Relaxed structures: P63/mmc Nb2GaC(0001) on Fddd BaAu2P4(001)

7 cells of Nb2GaC(0001) on 2 of BaAu2P4(001), with [1-100] along [110]; the film is strained by +2.9% and −4.9% in the plane and +1.0% along its normal. The learned potential PET-MAD placed the film on the substrate, for up to three pairs of terminations. DFT then relaxed up to 6 Å on each side of the interface, with the rest of the substrate held and the rest of the film rigid, and the same atoms of each slab alone.

The interface (20 Au, 10 Ba, 14 C, 14 Ga, 28 Nb and 40 P atoms), relaxed in r2SCAN+rVV10:
126
Lattice="5.5135 0 0 -2.1912 10.5146 0 0 0 51.84" pbc="T T F"
Au 1.675 5.246 6.565
Au -2.178 10.503 6.565
P 1.831 2.925 6.747
P 3.492 8.183 6.747
P -0.127 2.303 6.77
P 1.534 7.561 6.77
Ba -1.083 5.254 8.359
Ba 0.578 10.511 8.359
P 0.238 1.708 10.112
P 1.428 3.551 10.113
P 1.9 6.966 10.112
P 3.09 8.809 10.113
Au 3.59 2.629 10.262
Au -0.262 7.886 10.262
Au 2.757 0 11.969
Au -1.096 5.257 11.969
P 0.591 0.924 12.149
P 1.07 4.333 12.149
P 2.252 6.181 12.149
P 2.731 9.591 12.149
Ba 3.587 2.629 13.861
Ba -0.265 7.886 13.861
P 1.059 0.285 15.572
P 0.602 4.972 15.572
P 2.72 5.542 15.572
P 2.263 10.23 15.572
Au 0.831 2.629 15.752
Au 2.492 7.886 15.752
Au 3.587 2.629 17.434
Au -0.265 7.886 17.434
P 3.816 0.285 17.615
P 3.359 4.972 17.615
P -0.036 5.542 17.615
P -0.494 10.23 17.615
Ba 0.831 2.629 19.326
Ba 2.492 7.886 19.326
P 3.348 0.924 21.037
P 3.827 4.333 21.037
P -0.505 6.181 21.037
P -0.025 9.591 21.037
Au 0 0 21.218
Au 1.661 5.257 21.218
Au 0.831 2.629 22.9
Au 2.492 7.886 22.9
P 2.996 1.704 23.08
P 4.178 3.553 23.08
P -0.856 6.962 23.08
P 0.326 8.81 23.08
Ba 0 0 24.792
Ba 1.661 5.257 24.792
P 2.528 2.344 26.503
P 4.647 2.914 26.503
P -1.324 7.601 26.503
P 0.794 8.171 26.503
Au 2.757 0 26.684
Au -1.096 5.257 26.684
Au 1.572 5.218 28.331
Au 3.326 10.49 28.316
P -0.242 2.294 28.535
P 1.402 7.54 28.52
P 1.863 2.895 28.567
P 3.515 8.155 28.58
Ba 0.612 10.289 29.984
Ba 4.232 5.146 30.1
Au -1.599 8.004 31.634
Au 3.062 2.368 31.68
P 1.388 5.498 31.926
P 0.42 0.429 32.031
P 0.52 3.451 31.957
P 1.441 8.302 32.022
Nb 4.94 2.23 33.823
Nb 2.08 0.71 33.913
Nb 2.232 3.787 33.895
Nb -0.358 5.225 33.896
Nb 2.434 6.743 33.859
Nb 2.587 9.718 33.897
Nb -0.179 8.216 33.956
C 3.938 0.726 35.11
C 1.251 2.229 35.088
C 4.106 3.749 35.109
C -1.232 6.742 35.135
C -1.082 9.739 35.137
C 1.394 5.248 35.16
C 1.586 8.221 35.195
Nb 3.078 2.25 36.336
Nb 0.232 0.76 36.353
Nb 0.393 3.725 36.372
Nb 3.255 5.261 36.352
Nb 0.571 6.743 36.41
Nb 3.42 8.268 36.379
Nb 0.733 9.77 36.394
Ga 2.048 0.784 38.559
Ga 4.886 2.286 38.559
Ga 2.21 3.788 38.559
Ga -0.466 5.29 38.559
Ga 2.371 6.792 38.559
Ga -0.305 8.294 38.559
Ga 2.533 9.796 38.559
Nb 0.238 0.753 40.736
Nb 3.076 2.256 40.736
Nb 0.4 3.758 40.736
Nb 3.237 5.26 40.736
Nb 0.561 6.762 40.736
Nb 3.399 8.264 40.736
Nb 0.723 9.766 40.736
C 3.927 0.738 41.981
C 1.251 2.24 41.981
C 4.089 3.742 41.981
C 1.412 5.244 41.981
C -1.264 6.746 41.981
C 1.574 8.248 41.981
C -1.102 9.751 41.981
Nb 2.104 0.724 43.218
Nb 4.942 2.226 43.218
Nb 2.266 3.728 43.218
Nb -0.41 5.23 43.218
Nb 2.428 6.733 43.218
Nb -0.249 8.235 43.218
Nb 2.589 9.737 43.218
Ga 0.293 0.712 45.341
Ga 3.131 2.215 45.341
Ga 0.455 3.717 45.341
Ga 3.292 5.219 45.341
Ga 0.616 6.721 45.341
Ga 3.454 8.223 45.341
Ga 0.778 9.725 45.341

The strained slab of P63/mmc Nb2GaC(0001) alone (14 C, 14 Ga and 28 Nb atoms), relaxed in r2SCAN+rVV10:
56
Lattice="5.5135 0 0 -2.1912 10.5146 0 0 0 25.6" pbc="T T F"
Nb 2.133 0.679 7.091
Nb 4.971 2.181 7.091
Nb 2.295 3.683 7.091
Nb -0.381 5.185 7.091
Nb 2.456 6.687 7.091
Nb -0.22 8.189 7.091
Nb 2.618 9.691 7.091
C 3.949 0.696 8.265
C 1.272 2.198 8.265
C 4.11 3.7 8.265
C 1.434 5.202 8.265
C -1.242 6.704 8.265
C 1.596 8.206 8.265
C -1.08 9.708 8.265
Nb 0.253 0.712 9.518
Nb 3.091 2.214 9.518
Nb 0.415 3.716 9.518
Nb 3.252 5.218 9.518
Nb 0.576 6.72 9.518
Nb 3.414 8.223 9.518
Nb 0.738 9.725 9.518
Ga 2.058 0.755 11.707
Ga 4.895 2.257 11.707
Ga 2.219 3.759 11.707
Ga -0.457 5.261 11.707
Ga 2.381 6.763 11.707
Ga -0.295 8.266 11.707
Ga 2.542 9.768 11.707
Nb 0.247 0.725 13.884
Nb 3.085 2.227 13.884
Nb 0.409 3.729 13.884
Nb 3.247 5.231 13.884
Nb 0.571 6.733 13.884
Nb 3.408 8.235 13.884
Nb 0.732 9.737 13.884
C 3.936 0.709 15.13
C 1.26 2.211 15.13
C 4.098 3.713 15.13
C 1.422 5.216 15.13
C -1.254 6.718 15.13
C 1.583 8.22 15.13
C -1.093 9.722 15.13
Nb 2.114 0.696 16.367
Nb 4.951 2.198 16.367
Nb 2.275 3.7 16.367
Nb -0.401 5.202 16.367
Nb 2.437 6.704 16.367
Nb -0.239 8.206 16.367
Nb 2.598 9.708 16.367
Ga 0.302 0.684 18.49
Ga 3.14 2.186 18.49
Ga 0.464 3.688 18.49
Ga 3.302 5.19 18.49
Ga 0.626 6.692 18.49
Ga 3.463 8.194 18.49
Ga 0.787 9.696 18.49
